Relaxed structures: Ba3Hf on amorphous Al2O3

The learned potential PET-MAD made the oxide and the electrode by melting and quenching. DFT then relaxed the atoms toward forces of 0.1 eV/Å.

A periodic stack of oxide and electrode (Al58Ba17Hf6O87), relaxed in r2SCAN:
168
Lattice="10.5 0 0 0 10.5 0 0 0 26.848" pbc="T T T"
Al 1.078 0.486 -0.001
O 6.78 3.545 0.261
O 4.087 4.343 0.3
O 9.505 4.368 0.306
Al 3.312 6.035 0.262
O 4.639 1.396 0.507
O 6.793 6.01 0.517
Al 6.378 1.876 0.627
Al 3.478 2.722 0.748
O 2.35 9.911 0.783
Al 4.145 10.137 0.784
Al 1.662 8.084 1.032
O 1.641 6.089 1.054
Al 7.91 4.75 1.171
Al 6.221 7.658 1.166
O 10.342 8.276 1.325
Al 0.176 5.211 1.386
O 4.514 6.88 1.471
O 0.396 1.112 1.699
O 5.565 9.497 1.684
O 9.246 6.058 2.134
O 6.765 1.488 2.306
O 3.042 2.547 2.479
O 8.619 9.789 2.529
Al 1.243 2.346 2.607
O 0.835 4.073 2.565
Al 9.003 7.989 2.643
O 7.154 7.65 2.688
O 2.453 8.007 2.69
Al 6.87 10.219 2.724
O 7.851 4.115 2.846
Al 3.788 6.817 3.109
Al 9.917 0.453 3.225
O 3.314 5.149 3.493
Al 7.256 2.653 3.686
Al 8.685 5.502 3.803
Al 3.781 3.462 3.895
O 8.598 1.437 4.099
O 0.679 1.623 4.09
Al 1.436 4.912 4.106
Al 1.427 8.283 4.059
O 0.246 9.578 4.168
O 9.174 7.323 4.3
O 6.396 9.642 4.298
O 5.406 2.869 4.381
Al 6.538 7.715 4.42
O 4.688 7.516 4.529
O 10.129 4.818 4.681
O 7.09 5.941 4.725
O 1.487 6.608 4.704
O 2.273 3.503 5.046
O 7.724 3.309 5.497
O 2.197 8.837 5.566
Al 1.194 2.167 5.653
Al 8.706 1.684 5.892
Al 3.85 8.257 5.991
Al 0.569 9.863 6.017
Al 6.436 9.936 6.034
Al 8.895 7.504 6.051
O 7.299 8.298 6.124
Al 5.777 2.569 6.203
Al 7.165 4.91 6.157
O 6.948 1.104 6.394
Al 10.076 4.611 6.435
O 9.647 0.296 6.501
O 1.784 0.746 6.545
O 10.239 2.835 6.526
Al 1.499 7.007 6.49
O 4.733 9.672 6.561
O 10.489 8.106 6.657
O 8.675 5.758 6.808
O 4.289 2.001 6.926
O 5.818 4.217 6.961
O 3.179 7.067 7.11
O 0.89 5.489 7.204
Al 3.511 0.508 7.461
Ba 3.449 4.441 8.033
Ba 0.198 1.074 9.093
Ba 10.023 6.536 9.338
Ba 3.432 8.268 10.015
Ba 5.613 1.418 10.484
Ba 6.694 7.269 11.89
Hf 3.67 4.985 11.987
Ba 0.127 4.359 12.514
Hf 3.001 2.26 12.706
Ba 0.332 8.919 12.748
Hf 3.748 9.985 13.39
Hf 3.599 7.097 13.825
Ba 6.601 3.789 14.071
Hf 3.038 4.309 14.741
Ba 7.003 9.995 14.706
Hf 4.156 1.64 15.229
Ba 0.559 1.593 15.324
Ba 0.312 6.509 16.204
Ba 2.957 9.256 17.127
Ba 6.05 6.42 17.218
Ba 3.321 2.646 18.613
Ba 8.777 3.464 18.589
Ba 7.376 10.333 19.314
O 4.229 8.947 19.607
O 2.008 0.387 19.774
Al 1.247 6.939 19.762
O 7.016 7.812 19.771
O 0.519 2.79 19.901
O 9.862 10.279 20.213
O 6.553 3.178 20.344
O 2.15 5.403 20.32
Al 0.516 1.089 20.445
Al 6.596 4.986 20.426
O 5.036 6.09 20.467
Al 5.396 7.944 20.471
O 10.056 7.322 20.633
Al 2.876 9.594 20.562
Al 8.254 7.072 20.877
Al 1.263 3.972 21.005
O 2.179 7.993 21.078
Al 3.748 5.068 21.264
O 2.921 3.367 21.422
Al 10.014 8.968 21.379
O 5.725 9.189 21.746
O 7.579 0.908 21.78
Al 6.445 2.386 21.932
O 7.484 5.774 21.928
O 8.376 8.584 21.988
O 2.997 10.354 22.193
O 0.149 1.377 22.252
O 0.334 4.626 22.259
O 5.101 4.074 22.352
O 5.042 1.435 22.638
Al 2.575 7.473 22.727
Al 7.345 9.837 22.725
O 3.546 6.004 22.782
O 0.528 9.353 22.766
Al 8.974 1.663 22.938
Al 3.774 2.677 22.864
O 7.817 3.098 22.904
Al 4.641 10.037 22.924
Al 1.48 0.395 23.231
Al 7.687 4.799 23.422
O 2.339 1.879 23.7
Al 0.353 5.481 23.717
O 3.678 8.504 23.702
O 1.189 7.051 23.754
O 8.578 0.165 23.918
Al 4.662 5.096 23.884
O 6.118 9.804 24.06
O 9.163 5.164 24.34
O 3.71 3.71 24.438
Al 0.514 8.652 24.409
O 6.325 4.903 24.596
O 9.462 2.341 24.887
Al 2.175 3.039 24.997
O 0.965 4.332 25.027
O 1.298 10.218 24.98
Al 3.906 7.978 25.337
O 9.823 7.988 25.404
Al 8.756 0.883 25.508
Al 9.773 3.939 25.48
O 4.467 6.241 25.529
Al 6.431 9.716 25.773
O 4.763 9.262 26.182
O 7.126 0.809 26.262
Al 5.782 4.922 26.351
O 2.584 7.628 26.401
O 2.061 2.173 26.582
O 9.782 10.493 26.585
O 7.426 8.612 26.795
Al 9.254 8.79 26.784

A periodic stack of oxide and electrode (Al58Ba17Hf6O87), relaxed in r2SCAN:
168
Lattice="10.5 0 0 0 10.5 0 0 0 26.6358" pbc="T T T"
O 7.157 4.352 -0.001
O 4.934 2.686 0.065
O 0.073 7.767 0.062
O 6.28 0.227 0.282
Al 5.472 4.378 0.307
Al 6.158 9.008 0.305
O 0.749 2.044 0.616
O 7.894 8.538 0.67
Al 0.958 3.799 0.821
Al 2.824 5.666 0.824
O 4.587 8.785 1.085
Al 6.052 1.648 1.165
O 0.832 9.984 1.21
Al 8.213 3.952 1.302
O 9.97 4.351 1.629
O 7.747 2.251 1.739
O 2.553 4.079 1.676
O 1.987 6.887 1.78
Al 0.681 8.216 1.782
Al 1.141 1.024 2.067
O 5.159 4.502 2.083
O 7.865 5.156 2.545
O 6.411 7.442 2.471
O 9.634 7.404 2.476
Al 8.038 8.25 2.5
O 5.079 1.864 2.666
Al 3.828 3.273 2.704
Al 4.826 8.282 2.71
O 2.648 1.494 2.812
Al 6.21 5.695 2.873
O 8.073 9.991 2.936
Al 8.55 1.211 2.955
Al 9.598 5.647 2.981
O 10.322 1.327 3.227
O 4.067 6.867 3.408
Al 2.274 6.852 3.579
O 1.362 8.437 3.559
Al 4.034 0.808 3.686
O 0.855 5.598 3.861
O 4.633 9.623 3.929
O 3.572 3.885 4.41
O 7.989 1.385 4.592
O 6.123 5.641 4.606
O 7.755 8.104 4.604
O 9.067 5.829 4.726
Al 7.988 9.862 4.77
Al 0.696 9.153 5.012
Al 0.225 1.325 5.063
Al 1.915 4.485 5.063
O 1.092 2.909 5.223
O 9.711 10.085 5.245
O 4.033 1.461 5.316
Al 4.521 6.103 5.306
O 2.685 6.214 5.271
Al 7.526 6.488 5.321
O 1.631 0.118 5.39
Al 0.076 6.253 5.476
Al 5.099 9.368 5.72
O 6.636 10.267 5.928
Al 4.446 3.127 5.99
O 5.05 7.64 6.075
O 0.465 7.82 6.138
Al 7.356 1.576 6.199
O 6.231 2.937 6.351
O 0.711 4.991 6.478
Al 2.843 0.803 6.668
O 4.409 4.866 6.705
Al 0.019 3.255 6.819
O 7.511 5.915 6.962
O 3.97 9.915 6.952
O 3.534 2.508 7.527
Al 7.119 4.246 7.582
Ba 2.808 7.537 7.633
O 7.933 1.122 7.822
Ba 10.083 10.025 8.023
Ba 6.529 7.422 8.707
Ba 5.457 0.822 8.81
Hf 4.232 4.238 8.818
Hf 8.895 2.55 8.947
Ba 10.21 5.672 9.027
Hf 1.722 2.361 9.077
Hf 6.841 4.039 10.443
Hf 2.352 4.609 10.978
Hf 4.929 5.839 11.445
Ba 2.366 8.784 11.648
Ba 8.209 9.858 11.828
Ba 4.4 2.168 12.314
Ba 10.437 2.329 12.413
Ba 9.157 6.078 12.681
Ba 2.661 5.307 14.391
Ba 5.747 8.275 14.441
Ba 7.029 3.674 15.035
Ba 4.853 1.379 17.633
Ba 10.037 9.099 17.697
Ba 0.235 4.594 17.926
Al 7.641 3.101 18.546
Ba 6.337 6.595 18.686
O 9.246 3.117 19.355
O 2.268 5.435 19.521
O 4.231 7.905 19.505
O 1.491 8.339 19.489
O 5.829 10.363 19.589
O 6.254 2.662 19.846
Al 2.704 7.101 19.825
O 1.352 2.759 20.228
Al 9.378 7.023 20.234
O 8.987 8.772 20.184
O 3.121 0.082 20.289
Al 4.59 9.409 20.34
O 0.254 0.397 20.385
Al 1.563 9.711 20.521
Al 6.655 1.062 20.555
Al 10.091 2.184 20.568
O 3.772 3.075 20.671
Al 2.327 4.196 20.723
O 7.893 6.217 20.682
O 8.373 1.085 20.85
Al 2.672 1.689 20.919
Al 5.416 3.669 21.193
O 5.329 5.489 21.243
Al 9.283 10.137 21.166
O 2.863 6.956 21.648
O 10.273 6.964 21.851
O 7.12 3.705 22.01
O 4.884 8.825 22.001
O 5.819 0.923 22.118
Al 7.139 5.546 22.068
O 1.422 9.2 22.213
O 10.14 2.84 22.311
Al 4.656 6.933 22.264
O 2.008 1.296 22.506
O 2.122 4.193 22.523
Al 1.384 7.449 22.462
O 9.605 10.301 22.916
Al 8.584 3.354 22.962
O 4.932 3.479 23.037
O 6.421 6.89 23.019
O 8.633 5.125 23.314
Al 0.885 0.034 23.371
Al 6.005 2.126 23.43
Al 1.316 2.715 23.411
Al 5.241 10.039 23.392
Al 9.629 6.536 23.468
Al 3.532 4.362 23.65
O 4.029 6.091 23.833
O 7.776 1.995 23.911
O 6.998 9.684 23.944
O 0.822 6.734 24.029
Al 8.444 0.315 24.199
Al 7.047 7.921 24.257
O 4.93 1.09 24.391
O 0.524 1.538 24.501
O 4.209 8.982 24.489
O 8.764 7.666 24.592
O 2.809 3.113 24.709
O 1.283 9.643 24.869
Al 4.357 7.113 25.304
Al 3.815 1.848 25.541
Al 2.895 9.405 25.583
Al 1.167 6.835 25.729
O 6.029 7.682 25.665
O 9.356 10.354 25.674
Al 0.724 0.565 26.038
O 2.736 7.607 25.95
Al 9.179 8.641 26.122
O 2.795 0.578 26.184
O 1.415 5.2 26.378
O 4.313 5.634 26.471

A periodic stack of oxide and electrode (Al58Ba17Hf6O87), relaxed in r2SCAN:
168
Lattice="10.5 0 0 0 10.5 0 0 0 27.3918" pbc="T T T"
O 7.835 9.838 0.221
O 4.534 3.023 0.447
O 5.504 7.75 0.445
Al 1.909 5.71 0.5
O 4.889 0.205 0.67
Al 9.077 5.591 0.651
Al 3.66 1.572 0.775
Al 4.282 9.027 0.763
Al 6.217 3.468 0.908
O 8.373 3.895 0.902
Al 9.556 9.852 0.935
Al 6.618 0.232 1.131
O 9.787 1.095 1.086
O 0.242 5.315 1.069
O 7.043 1.907 1.173
O 8.057 6.786 1.244
O 2.126 7.317 1.309
O 1.027 9.707 1.383
Al 1.104 1.122 1.624
Al 6.422 6.688 1.679
O 5.671 5.016 1.791
Al 8.764 2.378 1.916
O 2.426 4.785 2.098
O 2.808 1.623 2.34
O 0.077 2.879 2.542
O 9.341 9.011 2.485
O 3.882 9.077 2.503
Al 0.724 4.54 2.642
Al 4.081 4.87 2.69
O 6.617 9.889 2.733
Al 2.815 7.689 2.889
Al 0.469 9.364 3.107
O 0.644 0.548 3.434
O 4.071 6.534 3.402
O 6.711 7.316 3.373
Al 7.851 8.735 3.386
O 8.075 2.228 3.529
Al 5.011 9.954 3.667
O 5.083 1.227 3.921
Al 3.389 2.037 4.028
O 4.303 3.735 4.02
O 10.463 5.195 4.019
O 1.49 8.209 3.968
Al 0.342 2.092 4.165
Al 5.354 7.14 4.523
Al 6.702 1.875 4.55
O 1.847 2.988 4.59
O 8.711 9.128 4.905
O 5.069 8.788 4.976
O 9.92 1.634 5.591
O 7.155 0.673 5.724
Al 4.943 4.171 5.655
Al 9.978 5.36 5.656
O 5.61 5.846 5.703
O 2.201 6.088 5.67
Al 1.404 7.618 5.723
Al 8.807 0.241 5.816
O 6.364 3.134 5.828
Al 2.1 4.357 5.824
O 8.347 4.967 6.141
O 10.206 7.086 6.153
Al 8.939 8.274 6.511
O 0.479 4.127 6.585
O 3.567 3.875 6.66
O 1.705 8.922 6.827
Al 7.002 5.955 6.867
O 7.413 7.601 6.967
Al 2.322 0.106 7.099
Al 10.443 2.491 7.093
Al 7.622 3.545 7.078
O 9.139 9.835 7.288
Ba 5.751 9.738 7.379
O 1.119 1.397 7.755
O 8.892 2.679 7.903
O 6.811 4.734 8.112
Ba 3.279 2.699 8.969
Ba 1.976 7.683 9.449
Ba 9.596 0.402 9.63
Ba 8.639 4.738 10.268
Ba 5.178 10.489 12.046
Ba 5.098 6.092 12.427
Hf 1.515 9.756 12.602
Hf 9.383 8.342 12.686
Ba 1.937 3.299 12.902
Hf 1.218 6.816 13.134
Ba 9.407 1.253 13.923
Hf 3.237 8.296 14.465
Hf 2.595 0.45 15.111
Hf 0.499 8.867 15.14
Ba 9.152 5.588 15.405
Ba 5.808 2.678 15.457
Ba 6.499 9.147 15.531
Ba 2.752 5.179 16.45
Ba 10.153 1.635 18.13
O 9.24 6.575 18.497
Ba 2.68 9.426 18.583
Al 10.348 5.126 18.665
Ba 6.673 6.37 18.738
Al 9.796 7.263 20.013
Al 3.738 5.267 20.084
O 0.542 8.497 20.161
Ba 6.03 1.895 20.354
O 0.164 5.721 20.393
O 2.829 1.066 20.454
O 0.236 2.138 20.614
O 2.432 4.13 20.561
O 8.38 0.602 21.01
O 8.423 7.92 20.983
Al 1.876 2.54 21.144
O 6.439 5.917 21.196
O 8.109 3.482 21.314
Al 9.214 2.124 21.477
O 3.17 6.318 21.51
Al 1.448 5.372 21.607
Al 8.678 9.547 21.748
Al 1.042 8.534 21.814
Al 3.27 0.457 22.035
O 2.687 9.209 22.094
Al 7.003 4.557 22.205
Al 6.958 7.325 22.214
O 4.94 0.455 22.622
O 1.062 3.846 22.642
O 0.994 6.928 22.614
Al 3.634 7.66 22.59
O 5.322 8.111 22.604
O 10.301 9.528 22.611
O 2.863 2.106 22.705
O 5.86 3.279 22.713
O 7.491 9.082 22.968
O 9.437 1.954 23.234
O 7.569 5.978 23.376
Al 5.947 9.732 23.576
Al 5.137 2.035 23.77
Al 2.491 3.475 23.899
Al 10.307 3.333 24.065
O 6.594 1.006 24.342
O 10.007 5.09 24.279
O 2.302 5.261 24.303
Al 0.779 6.344 24.332
O 3.093 7.784 24.337
Al 10.357 9.358 24.371
Al 8.324 1.305 24.51
O 9.95 7.63 24.631
O 4.121 3.226 24.805
Al 8.652 6.32 24.753
O 1.247 2.589 24.913
O 3.515 0.609 24.953
O 8.968 10.22 25.072
O 5.248 9.043 25.165
Al 3.405 9.366 25.196
O 1.292 9.948 25.184
O 8.889 2.71 25.443
Al 3.133 6.294 25.47
Al 1.932 1.101 25.594
O 4.922 6.077 25.573
O 7.518 7.607 25.627
Al 5.806 7.533 25.972
Al 4.611 4.187 26.244
Al 8.481 8.922 26.221
O 8.718 5.445 26.331
O 1.493 6.831 26.273
Al 8.105 3.827 26.45
O 6.381 3.933 26.557
O 3.149 5.045 26.858
O 3.055 8.954 26.91
O 10.045 8.679 27.078
O 2.068 1.342 27.375
Al 1.356 8.404 27.354
